Relaxed structures from a DFT study of an adlayer of MeCp on Ir(211)

They can include metastable forms and reference structures, such as a clean host or a free molecule. Learned potentials proposed many of the starting structures, and made any amorphous part.

A slab (C30H35Ir120), relaxed in rev-vdW-DF2 with the first 60 atoms held:
185
Lattice="13.643 0 0 -2.7286 13.3674 0 0 0 27.5" pbc="T T F"
Ir 6.822 0 6
Ir -0.273 1.337 6
Ir 6.276 2.674 6
Ir -0.819 4.01 6
Ir 5.73 5.347 6
Ir -1.364 6.684 6
Ir 5.184 8.02 6
Ir -1.91 9.357 6
Ir 4.639 10.694 6
Ir -2.456 12.031 6
Ir 2.183 0.446 6.788
Ir 8.732 1.782 6.788
Ir 1.637 3.119 6.788
Ir 8.186 4.456 6.788
Ir 1.091 5.792 6.788
Ir 7.64 7.129 6.788
Ir 0.546 8.466 6.788
Ir 7.094 9.803 6.788
Ir 0 11.139 6.788
Ir 6.549 12.476 6.788
Ir 11.187 0.891 7.575
Ir 4.093 2.228 7.575
Ir 10.642 3.565 7.575
Ir 3.547 4.901 7.575
Ir 10.096 6.238 7.575
Ir 3.002 7.575 7.575
Ir 9.55 8.912 7.575
Ir 2.456 10.248 7.575
Ir 9.004 11.585 7.575
Ir 1.91 12.922 7.575
Ir 0 0 8.363
Ir 6.549 1.337 8.363
Ir -0.546 2.674 8.363
Ir 6.003 4.01 8.363
Ir -1.091 5.347 8.363
Ir 5.457 6.684 8.363
Ir -1.637 8.02 8.363
Ir 4.912 9.357 8.363
Ir -2.183 10.694 8.363
Ir 4.366 12.031 8.363
Ir 9.004 0.446 9.151
Ir 1.91 1.782 9.151
Ir 8.459 3.119 9.151
Ir 1.364 4.456 9.151
Ir 7.913 5.792 9.151
Ir 0.819 7.129 9.151
Ir 7.367 8.466 9.151
Ir 0.273 9.803 9.151
Ir 6.822 11.139 9.151
Ir -0.273 12.476 9.151
Ir 4.366 0.891 9.938
Ir 10.914 2.228 9.938
Ir 3.82 3.565 9.938
Ir 10.369 4.901 9.938
Ir 3.274 6.238 9.938
Ir 9.823 7.575 9.938
Ir 2.729 8.912 9.938
Ir 9.277 10.248 9.938
Ir 2.183 11.585 9.938
Ir 8.732 12.922 9.938
Ir 13.342 1.335 10.713
Ir 6.244 2.677 10.71
Ir 12.801 4.004 10.705
Ir 5.701 5.35 10.738
Ir 12.254 6.673 10.715
Ir 5.159 8.018 10.736
Ir 11.718 9.353 10.699
Ir 4.612 10.684 10.718
Ir 11.163 12.022 10.708
Ir 4.062 13.365 10.71
Ir -0.014 11.137 11.443
Ir 6.522 12.467 11.449
Ir 2.157 0.445 11.454
Ir 8.699 1.774 11.452
Ir 1.611 3.133 11.482
Ir 8.153 4.461 11.455
Ir 1.079 5.764 11.492
Ir 7.603 7.131 11.472
Ir 0.53 8.455 11.456
Ir 7.062 9.789 11.47
Ir 11.195 0.855 12.302
Ir 4.1 2.25 12.326
Ir 10.629 3.573 12.277
Ir 3.553 4.914 12.31
Ir 10.1 6.25 12.288
Ir 3.026 7.553 12.286
Ir 9.561 8.902 12.325
Ir 2.463 10.278 12.291
Ir 9.007 11.575 12.261
Ir 1.915 12.941 12.294
Ir 6.542 1.361 13.093
Ir 13.069 2.656 13.074
Ir 5.998 4.012 13.131
Ir 12.536 5.336 13.069
Ir -1.623 8.04 13.072
Ir -2.167 10.694 13.087
Ir 4.37 12.051 13.09
Ir 10.901 13.358 13.1
Ir 5.469 6.685 13.343
Ir 4.925 9.396 13.278
Ir 1.875 1.734 13.738
Ir 7.923 5.764 13.75
Ir 6.81 11.202 13.746
Ir -0.329 12.456 13.743
Ir 8.972 0.463 13.784
Ir 8.437 3.111 13.777
Ir 0.755 7.143 13.755
Ir 7.405 8.47 13.805
Ir 0.238 9.807 13.774
Ir 1.225 4.41 13.979
Ir 10.804 2.232 14.496
Ir 2.579 8.885 14.498
Ir 9.292 10.291 14.543
Ir 4.282 0.867 14.592
Ir 3.706 3.512 14.589
Ir 10.33 4.859 14.589
Ir 3.136 6.265 14.628
Ir 9.847 7.578 14.646
Ir 2.131 11.577 14.578
Ir 8.675 12.971 14.677
C 5.228 9.373 15.449
C 5.657 7.027 15.56
C 6.35 8.372 15.586
H 5.432 10.4 15.788
H 7.993 0.231 15.889
H 7.369 5.705 15.861
C 3.99 8.749 16.017
H 0.416 1.568 16.133
H 12.805 2.807 16.081
C 1.177 3.569 16.085
H 5.807 4.927 16.086
C 0.962 4.981 16.072
H -1.042 7.27 16.058
C 4.283 7.286 16.086
H -0.003 5.441 16.244
C 6.34 5.873 16.246
C 11.597 6.893 16.256
C 2.612 3.329 16.415
C 11.236 5.475 16.404
C 2.211 5.673 16.445
C 10.129 11.09 16.358
C 10.074 12.57 16.371
H -2.664 13.167 16.425
C 3.7 0.079 16.542
C 0.155 2.57 16.499
H 6.997 8.527 16.468
C 1.366 12.007 16.546
C 3.218 4.611 16.64
C 8.769 10.622 16.565
H 11.048 10.569 16.632
C 7.938 11.845 16.623
C 2.815 11.972 16.632
C 4.913 0.86 16.687
C 9.808 5.419 16.657
C 9.352 6.849 16.681
C 10.505 7.713 16.671
C 3.299 13.328 16.701
H 11.932 4.732 16.797
H 6.871 11.831 16.838
C 8.761 13.009 16.814
H 2.713 0.397 16.879
C 7.433 0.359 16.86
H 3.571 9.195 16.934
H 0.709 11.226 16.929
H 4.992 1.887 17.043
H 2.888 2.445 16.99
H 3.411 11.134 16.988
H 7.538 1.417 17.138
H 4.107 6.853 17.078
H 8.396 7.149 17.102
H 10.578 8.723 17.064
H 8.484 9.723 17.117
H 8.149 4.104 17.159
H 4.123 4.753 17.226
H 2.136 6.504 17.152
H 6.434 6.072 17.334
H 11.63 1.731 17.376
H 10.014 1.016 17.537
H 9.758 3.442 17.489
C 9.159 4.362 17.509
C 11.088 0.82 17.648
H 0.102 2.546 17.605
H 5.216 13.09 17.601
H 9.078 4.71 18.556
H 11.289 0.605 18.714

A slab (C30H35Ir120), relaxed in rev-vdW-DF2 with the first 60 atoms held:
185
Lattice="13.643 0 0 -2.7286 13.3674 0 0 0 27.5" pbc="T T F"
Ir 6.822 0 6
Ir -0.273 1.337 6
Ir 6.276 2.674 6
Ir -0.819 4.01 6
Ir 5.73 5.347 6
Ir -1.364 6.684 6
Ir 5.184 8.02 6
Ir -1.91 9.357 6
Ir 4.639 10.694 6
Ir -2.456 12.031 6
Ir 2.183 0.446 6.788
Ir 8.732 1.782 6.788
Ir 1.637 3.119 6.788
Ir 8.186 4.456 6.788
Ir 1.091 5.792 6.788
Ir 7.64 7.129 6.788
Ir 0.546 8.466 6.788
Ir 7.094 9.803 6.788
Ir 0 11.139 6.788
Ir 6.549 12.476 6.788
Ir 11.187 0.891 7.575
Ir 4.093 2.228 7.575
Ir 10.642 3.565 7.575
Ir 3.547 4.901 7.575
Ir 10.096 6.238 7.575
Ir 3.002 7.575 7.575
Ir 9.55 8.912 7.575
Ir 2.456 10.248 7.575
Ir 9.004 11.585 7.575
Ir 1.91 12.922 7.575
Ir 0 0 8.363
Ir 6.549 1.337 8.363
Ir -0.546 2.674 8.363
Ir 6.003 4.01 8.363
Ir -1.091 5.347 8.363
Ir 5.457 6.684 8.363
Ir -1.637 8.02 8.363
Ir 4.912 9.357 8.363
Ir -2.183 10.694 8.363
Ir 4.366 12.031 8.363
Ir 9.004 0.446 9.151
Ir 1.91 1.782 9.151
Ir 8.459 3.119 9.151
Ir 1.364 4.456 9.151
Ir 7.913 5.792 9.151
Ir 0.819 7.129 9.151
Ir 7.367 8.466 9.151
Ir 0.273 9.803 9.151
Ir 6.822 11.139 9.151
Ir -0.273 12.476 9.151
Ir 4.366 0.891 9.938
Ir 10.914 2.228 9.938
Ir 3.82 3.565 9.938
Ir 10.369 4.901 9.938
Ir 3.274 6.238 9.938
Ir 9.823 7.575 9.938
Ir 2.729 8.912 9.938
Ir 9.277 10.248 9.938
Ir 2.183 11.585 9.938
Ir 8.732 12.922 9.938
Ir 13.342 1.335 10.713
Ir 6.243 2.677 10.712
Ir 12.802 4.004 10.705
Ir 5.7 5.351 10.738
Ir 12.253 6.674 10.715
Ir 5.159 8.017 10.736
Ir 11.718 9.354 10.7
Ir 4.612 10.684 10.717
Ir 11.163 12.023 10.709
Ir 4.062 13.365 10.708
Ir 8.699 1.777 11.45
Ir -0.015 11.137 11.444
Ir 6.523 12.466 11.446
Ir 2.157 0.444 11.454
Ir 1.612 3.13 11.485
Ir 8.152 4.462 11.456
Ir 1.079 5.763 11.492
Ir 7.603 7.131 11.472
Ir 0.529 8.455 11.456
Ir 7.063 9.789 11.47
Ir 11.194 0.857 12.3
Ir 4.1 2.247 12.328
Ir 10.629 3.575 12.277
Ir 3.552 4.913 12.311
Ir 10.099 6.252 12.289
Ir 3.025 7.553 12.285
Ir 9.561 8.905 12.328
Ir 2.464 10.277 12.288
Ir 9.008 11.576 12.261
Ir 1.912 12.939 12.288
Ir 6.549 1.359 13.091
Ir 13.068 2.657 13.073
Ir 5.996 4.013 13.132
Ir 12.535 5.336 13.07
Ir -1.624 8.041 13.073
Ir -2.167 10.696 13.091
Ir 4.373 12.054 13.088
Ir 10.9 13.359 13.102
Ir 5.467 6.684 13.342
Ir 4.924 9.395 13.274
Ir 1.886 1.727 13.743
Ir 6.807 11.206 13.742
Ir -0.331 12.459 13.749
Ir 8.976 0.466 13.773
Ir 8.435 3.11 13.777
Ir 7.921 5.764 13.75
Ir 0.753 7.142 13.755
Ir 7.404 8.468 13.805
Ir 0.24 9.81 13.776
Ir 1.223 4.411 13.977
Ir 10.801 2.234 14.495
Ir 2.578 8.885 14.496
Ir 9.282 10.296 14.548
Ir 4.292 0.87 14.608
Ir 3.705 3.515 14.59
Ir 10.329 4.861 14.59
Ir 3.133 6.267 14.63
Ir 9.846 7.581 14.648
Ir 2.121 11.574 14.569
Ir 8.666 12.976 14.672
C 5.23 9.373 15.443
C 5.648 7.027 15.562
C 6.347 8.367 15.583
H 5.444 10.398 15.778
H 7.358 5.703 15.863
C 3.989 8.759 16.017
H 0.418 1.564 16.129
H 12.8 2.797 16.074
C 1.171 3.566 16.086
H 5.797 4.925 16.088
C 0.956 4.979 16.071
H -1.053 7.288 16.059
C 4.276 7.294 16.089
H 7.129 0.413 16.246
H -0.009 5.439 16.24
C 6.33 5.872 16.249
C 11.587 6.908 16.256
C 6.104 0.074 16.396
C 2.606 3.328 16.415
C 11.232 5.487 16.403
C 2.205 5.671 16.445
C 10.075 11.103 16.382
C 10.024 12.583 16.396
C 0.15 2.564 16.496
H 6.992 8.52 16.467
C 2.964 12.055 16.485
H 10.928 13.18 16.469
C 3.807 0.096 16.612
C 4.991 0.934 16.642
C 3.212 4.61 16.642
C 8.711 10.635 16.56
C 7.88 11.86 16.608
C 1.512 12.029 16.613
C 9.804 5.425 16.657
C 9.343 6.854 16.681
C 10.492 7.722 16.675
H 10.984 10.579 16.682
H 11.93 4.748 16.8
H 3.643 11.272 16.82
H 6.809 11.858 16.812
C 8.702 13.022 16.811
H 3.578 9.217 16.932
H 2.831 0.382 17.005
H 5.076 1.964 16.985
H 2.885 2.441 16.984
H -0.312 10.942 16.96
H 4.096 6.862 17.082
H 8.384 7.149 17.099
H 10.559 8.731 17.072
H 8.42 9.737 17.108
H 8.154 4.094 17.154
H 4.116 4.752 17.229
H 2.129 6.502 17.152
H 11.51 1.762 17.32
H 6.423 6.071 17.337
H 1.158 9.996 17.253
C 0.714 10.997 17.357
H 9.914 0.998 17.499
H 9.765 3.453 17.504
C 9.157 4.368 17.51
C 10.997 0.84 17.617
H 0.091 2.538 17.601
H 0.656 11.253 18.431
H 9.064 4.723 18.553
H 11.203 0.661 18.688

A slab (C30H35Ir120), relaxed in rev-vdW-DF2 with the first 60 atoms held:
185
Lattice="13.643 0 0 -2.7286 13.3674 0 0 0 27.5" pbc="T T F"
Ir 6.822 0 6
Ir -0.273 1.337 6
Ir 6.276 2.674 6
Ir -0.819 4.01 6
Ir 5.73 5.347 6
Ir -1.364 6.684 6
Ir 5.184 8.02 6
Ir -1.91 9.357 6
Ir 4.639 10.694 6
Ir -2.456 12.031 6
Ir 2.183 0.446 6.788
Ir 8.732 1.782 6.788
Ir 1.637 3.119 6.788
Ir 8.186 4.456 6.788
Ir 1.091 5.792 6.788
Ir 7.64 7.129 6.788
Ir 0.546 8.466 6.788
Ir 7.094 9.803 6.788
Ir 0 11.139 6.788
Ir 6.549 12.476 6.788
Ir 11.187 0.891 7.575
Ir 4.093 2.228 7.575
Ir 10.642 3.565 7.575
Ir 3.547 4.901 7.575
Ir 10.096 6.238 7.575
Ir 3.002 7.575 7.575
Ir 9.55 8.912 7.575
Ir 2.456 10.248 7.575
Ir 9.004 11.585 7.575
Ir 1.91 12.922 7.575
Ir 0 0 8.363
Ir 6.549 1.337 8.363
Ir -0.546 2.674 8.363
Ir 6.003 4.01 8.363
Ir -1.091 5.347 8.363
Ir 5.457 6.684 8.363
Ir -1.637 8.02 8.363
Ir 4.912 9.357 8.363
Ir -2.183 10.694 8.363
Ir 4.366 12.031 8.363
Ir 9.004 0.446 9.151
Ir 1.91 1.782 9.151
Ir 8.459 3.119 9.151
Ir 1.364 4.456 9.151
Ir 7.913 5.792 9.151
Ir 0.819 7.129 9.151
Ir 7.367 8.466 9.151
Ir 0.273 9.803 9.151
Ir 6.822 11.139 9.151
Ir -0.273 12.476 9.151
Ir 4.366 0.891 9.938
Ir 10.914 2.228 9.938
Ir 3.82 3.565 9.938
Ir 10.369 4.901 9.938
Ir 3.274 6.238 9.938
Ir 9.823 7.575 9.938
Ir 2.729 8.912 9.938
Ir 9.277 10.248 9.938
Ir 2.183 11.585 9.938
Ir 8.732 12.922 9.938
Ir 13.341 1.335 10.709
Ir 6.246 2.677 10.708
Ir 12.8 4.004 10.705
Ir 5.701 5.35 10.738
Ir 12.253 6.674 10.713
Ir 5.157 8.017 10.74
Ir 11.718 9.352 10.698
Ir 4.612 10.683 10.719
Ir 11.163 12.021 10.705
Ir 4.063 13.365 10.71
Ir -0.015 11.134 11.443
Ir 2.159 0.445 11.455
Ir 8.7 1.774 11.454
Ir 1.612 3.123 11.47
Ir 8.151 4.462 11.456
Ir 1.079 5.762 11.49
Ir 7.601 7.132 11.473
Ir 0.53 8.456 11.456
Ir 7.061 9.787 11.472
Ir 6.522 12.466 11.45
Ir 11.192 0.859 12.294
Ir 4.102 2.246 12.326
Ir 10.628 3.575 12.275
Ir 3.552 4.913 12.314
Ir 10.097 6.253 12.291
Ir 3.028 7.547 12.298
Ir 9.556 8.907 12.329
Ir 2.465 10.275 12.294
Ir 9.007 11.576 12.261
Ir 1.919 12.938 12.293
Ir 6.546 1.362 13.093
Ir 13.068 2.652 13.082
Ir 5.996 4.01 13.13
Ir 12.532 5.341 13.063
Ir -1.625 8.041 13.074
Ir -2.167 10.694 13.081
Ir 4.375 12.05 13.091
Ir 10.911 13.36 13.081
Ir 4.924 9.396 13.287
Ir 5.457 6.68 13.352
Ir 1.877 1.73 13.738
Ir -0.321 12.455 13.742
Ir 8.983 0.461 13.786
Ir 8.441 3.111 13.778
Ir 7.919 5.765 13.751
Ir 0.751 7.146 13.755
Ir 7.401 8.473 13.809
Ir 0.239 9.809 13.776
Ir 6.818 11.206 13.751
Ir 1.243 4.415 13.91
Ir 10.819 2.239 14.491
Ir 2.578 8.882 14.505
Ir 4.29 0.864 14.592
Ir 3.718 3.514 14.587
Ir 10.325 4.862 14.591
Ir 9.839 7.582 14.644
Ir 9.297 10.304 14.553
Ir 2.14 11.576 14.579
Ir 3.1 6.257 14.666
Ir 8.698 12.991 14.669
C 5.226 9.366 15.461
C 5.651 7.02 15.564
C 6.348 8.365 15.592
H 5.436 10.392 15.802
H 8.026 0.237 15.873
H 7.346 5.67 15.856
H 0.426 2.671 16.033
C 1.177 3.46 15.974
C 0.878 4.858 15.982
C 3.988 8.737 16.03
H 5.771 4.925 16.115
H -0.119 5.256 16.113
H -1.042 7.22 16.074
C 4.28 7.274 16.095
C 10.275 12.615 16.246
H -2.442 13.185 16.171
C 6.326 5.862 16.253
C 11.592 6.862 16.278
C 10.244 11.132 16.292
C 2.589 3.285 16.393
C 11.208 5.453 16.427
C 3.736 0.081 16.549
C 2.063 5.625 16.47
H 7.003 8.526 16.469
H 11.144 10.57 16.554
C 8.87 10.755 16.59
C 1.402 12.009 16.553
C 2.851 11.975 16.629
C 4.951 0.862 16.681
C 3.112 4.602 16.659
C 9.776 5.419 16.657
C 9.34 6.856 16.675
C 10.507 7.703 16.667
C 8.119 12.036 16.667
C 3.337 13.33 16.698
H 11.883 4.693 16.825
C 9.034 13.147 16.767
H 2.752 0.397 16.897
C 7.473 0.36 16.851
H 3.564 9.185 16.943
H 0.748 11.229 16.947
H 5.032 1.891 17.031
H 2.896 2.414 16.969
H 3.45 11.135 16.976
H 7.074 12.093 16.968
H 7.582 1.416 17.133
H 12.169 1.869 17.127
H 8.112 4.089 17.117
H 4.126 6.828 17.083
H 8.387 7.17 17.094
H 10.593 8.714 17.055
H 1.043 7.403 17.155
H 8.568 9.891 17.188
H 3.991 4.772 17.278
H 6.439 6.075 17.337
C 11.55 1.051 17.527
H 10.496 1.362 17.476
H 9.717 3.455 17.515
C 9.105 4.368 17.499
C 1.7 6.617 17.561
H 5.264 13.086 17.581
H 2.559 7.112 18.029
H 1.151 6.089 18.362
H 8.983 4.728 18.537
H 11.813 0.905 18.591

A slab (C36H42Ir120), relaxed in rev-vdW-DF2 with the first 60 atoms held:
198
Lattice="13.643 0 0 -2.7286 13.3674 0 0 0 27.5" pbc="T T F"
Ir 6.822 0 6
Ir -0.273 1.337 6
Ir 6.276 2.674 6
Ir -0.819 4.01 6
Ir 5.73 5.347 6
Ir -1.364 6.684 6
Ir 5.184 8.02 6
Ir -1.91 9.357 6
Ir 4.639 10.694 6
Ir -2.456 12.031 6
Ir 2.183 0.446 6.788
Ir 8.732 1.782 6.788
Ir 1.637 3.119 6.788
Ir 8.186 4.456 6.788
Ir 1.091 5.792 6.788
Ir 7.64 7.129 6.788
Ir 0.546 8.466 6.788
Ir 7.094 9.803 6.788
Ir 0 11.139 6.788
Ir 6.549 12.476 6.788
Ir 11.187 0.891 7.575
Ir 4.093 2.228 7.575
Ir 10.642 3.565 7.575
Ir 3.547 4.901 7.575
Ir 10.096 6.238 7.575
Ir 3.002 7.575 7.575
Ir 9.55 8.912 7.575
Ir 2.456 10.248 7.575
Ir 9.004 11.585 7.575
Ir 1.91 12.922 7.575
Ir 0 0 8.363
Ir 6.549 1.337 8.363
Ir -0.546 2.674 8.363
Ir 6.003 4.01 8.363
Ir -1.091 5.347 8.363
Ir 5.457 6.684 8.363
Ir -1.637 8.02 8.363
Ir 4.912 9.357 8.363
Ir -2.183 10.694 8.363
Ir 4.366 12.031 8.363
Ir 9.004 0.446 9.151
Ir 1.91 1.782 9.151
Ir 8.459 3.119 9.151
Ir 1.364 4.456 9.151
Ir 7.913 5.792 9.151
Ir 0.819 7.129 9.151
Ir 7.367 8.466 9.151
Ir 0.273 9.803 9.151
Ir 6.822 11.139 9.151
Ir -0.273 12.476 9.151
Ir 4.366 0.891 9.938
Ir 10.914 2.228 9.938
Ir 3.82 3.565 9.938
Ir 10.369 4.901 9.938
Ir 3.274 6.238 9.938
Ir 9.823 7.575 9.938
Ir 2.729 8.912 9.938
Ir 9.277 10.248 9.938
Ir 2.183 11.585 9.938
Ir 8.732 12.922 9.938
Ir 13.342 1.334 10.711
Ir 6.246 2.677 10.708
Ir 12.802 4.004 10.701
Ir 5.699 5.352 10.736
Ir 12.255 6.675 10.709
Ir 5.151 8.017 10.748
Ir 11.724 9.355 10.691
Ir 4.606 10.681 10.724
Ir 11.162 12.025 10.705
Ir 4.061 13.362 10.711
Ir -0.006 11.135 11.442
Ir 2.157 0.446 11.45
Ir 8.699 1.769 11.45
Ir 1.612 3.138 11.481
Ir 8.153 4.459 11.451
Ir 1.077 5.772 11.503
Ir 7.601 7.122 11.464
Ir 0.536 8.455 11.466
Ir 7.055 9.79 11.467
Ir 6.519 12.463 11.451
Ir 11.195 0.855 12.304
Ir 4.1 2.254 12.307
Ir 10.641 3.553 12.257
Ir 3.555 4.928 12.308
Ir 10.109 6.248 12.293
Ir 9.566 8.914 12.294
Ir 2.465 10.257 12.346
Ir 9.008 11.571 12.262
Ir 1.915 12.932 12.296
Ir 3.016 7.573 12.358
Ir 6.55 1.36 13.087
Ir 13.071 2.658 13.074
Ir 6.006 4.013 13.128
Ir 12.536 5.335 13.072
Ir -1.632 8.041 13.083
Ir -2.173 10.701 13.077
Ir 4.368 12.039 13.097
Ir 10.899 13.362 13.097
Ir 5.482 6.673 13.345
Ir 4.917 9.381 13.271
Ir 1.874 1.74 13.73
Ir 0.218 9.838 13.749
Ir 6.814 11.194 13.743
Ir -0.335 12.47 13.741
Ir 8.97 0.455 13.783
Ir 8.447 3.114 13.771
Ir 7.94 5.76 13.767
Ir 0.74 7.125 13.761
Ir 7.424 8.455 13.773
Ir 1.228 4.409 13.978
Ir 10.803 2.224 14.494
Ir 9.295 10.267 14.54
Ir 4.3 0.898 14.564
Ir 3.722 3.514 14.559
Ir 10.315 4.835 14.554
Ir 3.154 6.25 14.64
Ir 9.827 7.575 14.571
Ir 2.109 11.624 14.596
Ir 2.51 8.88 14.685
Ir 8.684 12.955 14.676
C 5.353 9.363 15.407
C 5.698 7.005 15.563
C 6.432 8.327 15.568
H 5.598 10.383 15.745
H 8.01 0.224 15.876
H 12.189 6.718 15.88
H 7.45 5.769 15.968
H -0.707 8.79 16.038
C 4.129 8.801 16.019
H 0.55 1.51 16.124
H 12.892 2.703 16.081
C 1.226 3.547 16.088
C 0.939 4.946 16.085
H 5.907 4.889 16.052
C 4.331 7.319 16.081
C 11.172 6.472 16.166
H -0.051 5.352 16.285
C 6.381 5.857 16.263
C 2.675 3.372 16.398
C 2.167 5.687 16.439
H 7.101 8.457 16.435
C 10.123 11.038 16.375
C 10.095 12.521 16.375
H -2.634 13.106 16.419
C 3.727 0.25 16.533
C 0.25 2.501 16.495
C 3.219 4.688 16.614
C 10.765 5.14 16.62
H 1.569 9.987 16.65
C 8.753 10.601 16.564
C 7.945 11.84 16.615
C 1.315 12.169 16.556
C 6.044 0.01 16.702
C 4.982 0.968 16.654
C 10.233 7.449 16.699
H 11.019 10.491 16.678
C 2.759 12.048 16.657
C 0.021 8.527 16.809
C 1.442 8.91 16.752
H 6.879 11.848 16.835
C 8.79 12.988 16.811
C 7.467 0.334 16.861
H 2.759 0.612 16.878
H 11.516 4.396 16.907
H 5.119 2.005 16.959
H 2.99 2.531 17.015
H 10.57 8.443 17.003
H 3.859 9.288 16.959
H 0.594 11.458 16.961
H 2.09 6.541 17.111
H 4.108 6.902 17.071
H 8.453 9.704 17.106
H 3.3 11.19 17.056
H 7.624 1.374 17.18
H 4.128 4.867 17.182
H 8.304 3.645 17.286
H 11.717 1.7 17.401
H 6.386 6.038 17.358
H 10.071 1.048 17.498
C 9.582 5.346 17.474
C 9.294 6.685 17.52
C 11.133 0.808 17.642
H 0.202 2.467 17.601
H 5.228 13.013 17.568
C -0.236 7.891 17.997
C 1.981 8.429 18.044
C 8.813 4.224 18.081
H 8.452 7.124 18.059
H -1.197 7.497 18.329
H 2.995 8.559 18.418
H 9.477 3.52 18.609
H 11.289 0.575 18.712
H 8.052 4.583 18.788
C 0.981 7.844 18.779
H 0.9 6.141 20.092
C 1.101 7.226 20.134
H 2.107 7.367 20.553
H 0.372 7.654 20.84

A slab (C36H42Ir120), relaxed in rev-vdW-DF2 with the first 60 atoms held:
198
Lattice="13.643 0 0 -2.7286 13.3674 0 0 0 27.5" pbc="T T F"
Ir 6.822 0 6
Ir -0.273 1.337 6
Ir 6.276 2.674 6
Ir -0.819 4.01 6
Ir 5.73 5.347 6
Ir -1.364 6.684 6
Ir 5.184 8.02 6
Ir -1.91 9.357 6
Ir 4.639 10.694 6
Ir -2.456 12.031 6
Ir 2.183 0.446 6.788
Ir 8.732 1.782 6.788
Ir 1.637 3.119 6.788
Ir 8.186 4.456 6.788
Ir 1.091 5.792 6.788
Ir 7.64 7.129 6.788
Ir 0.546 8.466 6.788
Ir 7.094 9.803 6.788
Ir 0 11.139 6.788
Ir 6.549 12.476 6.788
Ir 11.187 0.891 7.575
Ir 4.093 2.228 7.575
Ir 10.642 3.565 7.575
Ir 3.547 4.901 7.575
Ir 10.096 6.238 7.575
Ir 3.002 7.575 7.575
Ir 9.55 8.912 7.575
Ir 2.456 10.248 7.575
Ir 9.004 11.585 7.575
Ir 1.91 12.922 7.575
Ir 0 0 8.363
Ir 6.549 1.337 8.363
Ir -0.546 2.674 8.363
Ir 6.003 4.01 8.363
Ir -1.091 5.347 8.363
Ir 5.457 6.684 8.363
Ir -1.637 8.02 8.363
Ir 4.912 9.357 8.363
Ir -2.183 10.694 8.363
Ir 4.366 12.031 8.363
Ir 9.004 0.446 9.151
Ir 1.91 1.782 9.151
Ir 8.459 3.119 9.151
Ir 1.364 4.456 9.151
Ir 7.913 5.792 9.151
Ir 0.819 7.129 9.151
Ir 7.367 8.466 9.151
Ir 0.273 9.803 9.151
Ir 6.822 11.139 9.151
Ir -0.273 12.476 9.151
Ir 4.366 0.891 9.938
Ir 10.914 2.228 9.938
Ir 3.82 3.565 9.938
Ir 10.369 4.901 9.938
Ir 3.274 6.238 9.938
Ir 9.823 7.575 9.938
Ir 2.729 8.912 9.938
Ir 9.277 10.248 9.938
Ir 2.183 11.585 9.938
Ir 8.732 12.922 9.938
Ir 13.346 1.328 10.736
Ir 6.267 2.674 10.692
Ir 12.792 4.005 10.719
Ir 5.71 5.342 10.699
Ir 12.251 6.694 10.724
Ir 5.166 8.02 10.708
Ir 11.716 9.345 10.726
Ir 4.623 10.689 10.71
Ir 11.16 12.028 10.725
Ir 4.069 13.351 10.706
Ir 1.595 3.112 11.447
Ir 1.055 5.784 11.439
Ir 2.144 0.435 11.465
Ir 8.711 1.769 11.455
Ir 8.17 4.463 11.467
Ir 7.624 7.117 11.464
Ir 0.513 8.471 11.485
Ir 7.079 9.807 11.476
Ir -0.033 11.116 11.493
Ir 6.533 12.442 11.494
Ir 11.215 0.856 12.306
Ir 4.098 2.24 12.262
Ir 10.658 3.587 12.292
Ir 3.55 4.904 12.267
Ir 10.111 6.253 12.299
Ir 2.997 7.578 12.283
Ir 9.587 8.907 12.333
Ir 2.424 10.271 12.316
Ir 9.017 11.59 12.298
Ir 1.917 12.922 12.289
Ir 6.544 1.341 13.078
Ir 5.996 3.996 13.069
Ir -1.093 5.358 13.094
Ir 5.456 6.676 13.066
Ir 4.855 9.347 13.066
Ir 11.445 10.713 13.086
Ir 4.354 12.027 13.093
Ir -0.547 2.708 13.266
Ir -2.706 13.358 13.327
Ir 12.007 7.997 13.421
Ir 8.413 3.073 13.745
Ir 1.365 4.491 13.741
Ir 7.292 8.439 13.709
Ir 8.938 0.456 13.757
Ir 1.94 1.805 13.77
Ir 0.854 7.082 13.76
Ir -0.24 12.483 13.785
Ir 7.816 5.717 13.874
Ir 0.201 9.911 13.977
Ir 6.67 11.079 13.978
Ir 4.314 0.922 14.525
Ir 10.784 2.194 14.527
Ir 3.79 3.585 14.536
Ir 10.261 4.842 14.576
Ir 3.326 6.244 14.572
Ir 9.612 7.525 14.584
Ir 2.636 8.884 14.557
Ir 9.153 10.186 14.552
Ir 8.594 12.931 14.643
Ir 2.264 11.645 14.658
C -0.235 2.703 15.412
C 0.246 0.392 15.488
C 0.914 1.737 15.553
C -1.008 7.911 15.566
H -0.06 3.744 15.73
C 0.351 7.297 15.76
H 6.052 8.196 15.932
C -0.853 9.346 15.885
H -1.915 12.922 15.909
C 12.523 0.587 16.048
C 7.953 5.622 16.025
H 11.819 7.365 16.026
H 10.804 10.195 15.982
C 12.215 2.06 16.072
H 4.72 9.313 16.052
C 6.679 10.247 16.09
C 6.344 11.639 16.071
H 4.093 13.247 16.059
C 4.802 4.294 16.247
C 4.653 5.77 16.215
H 5.501 6.445 16.213
C 1.315 8.386 16.185
C 0.51 9.601 16.18
H 5.337 12.006 16.225
H 0.382 6.342 16.29
C 8.437 6.989 16.334
C 3.035 13.109 16.278
H 1.573 1.901 16.421
H 5.772 3.807 16.352
C 9.095 4.709 16.379
C 5.741 9.129 16.424
C 8.138 10.141 16.407
C 7.533 12.442 16.444
C 4.927 0.923 16.535
H 7.889 2.929 16.476
H 6.993 5.331 16.453
C -1.892 10.168 16.562
C 8.618 11.487 16.617
C 10.245 5.536 16.681
C 9.819 6.949 16.699
H 7.748 7.75 16.671
H 0.802 10.493 16.704
H -1.545 11.199 16.715
H 5.426 1.867 16.773
C 3.574 3.787 16.834
C 3.401 6.09 16.852
C 2.444 11.957 16.922
H 12.375 0.143 17.04
H 9.537 2.677 17.049
C 8.719 3.403 17.03
H 1.922 8.22 17.081
H 8.505 9.355 17.069
H 7.418 13.322 17.08
H 3.442 2.791 17.234
C 2.753 4.881 17.231
H 11.12 5.218 17.246
H 9.53 11.679 17.174
H 3.179 7.056 17.293
H 10.31 7.706 17.314
H 4.183 10.704 17.265
C 3.811 0.43 17.355
H 0.652 4.418 17.417
C 11.97 2.536 17.498
H 5.718 8.966 17.52
H 11.742 3.603 17.567
H 11.527 9.723 17.551
C 1.21 12.459 17.55
H 2.982 1.027 17.731
C 3.23 10.954 17.726
H 2.671 10.02 17.885
H 11.162 1.976 17.991
C 1.501 4.767 18.027
H 12.89 2.35 18.085
H 8.38 3.593 18.067
H 0.52 11.843 18.13
H 1.217 5.732 18.473
H 3.437 11.383 18.724
H 1.622 4.03 18.838
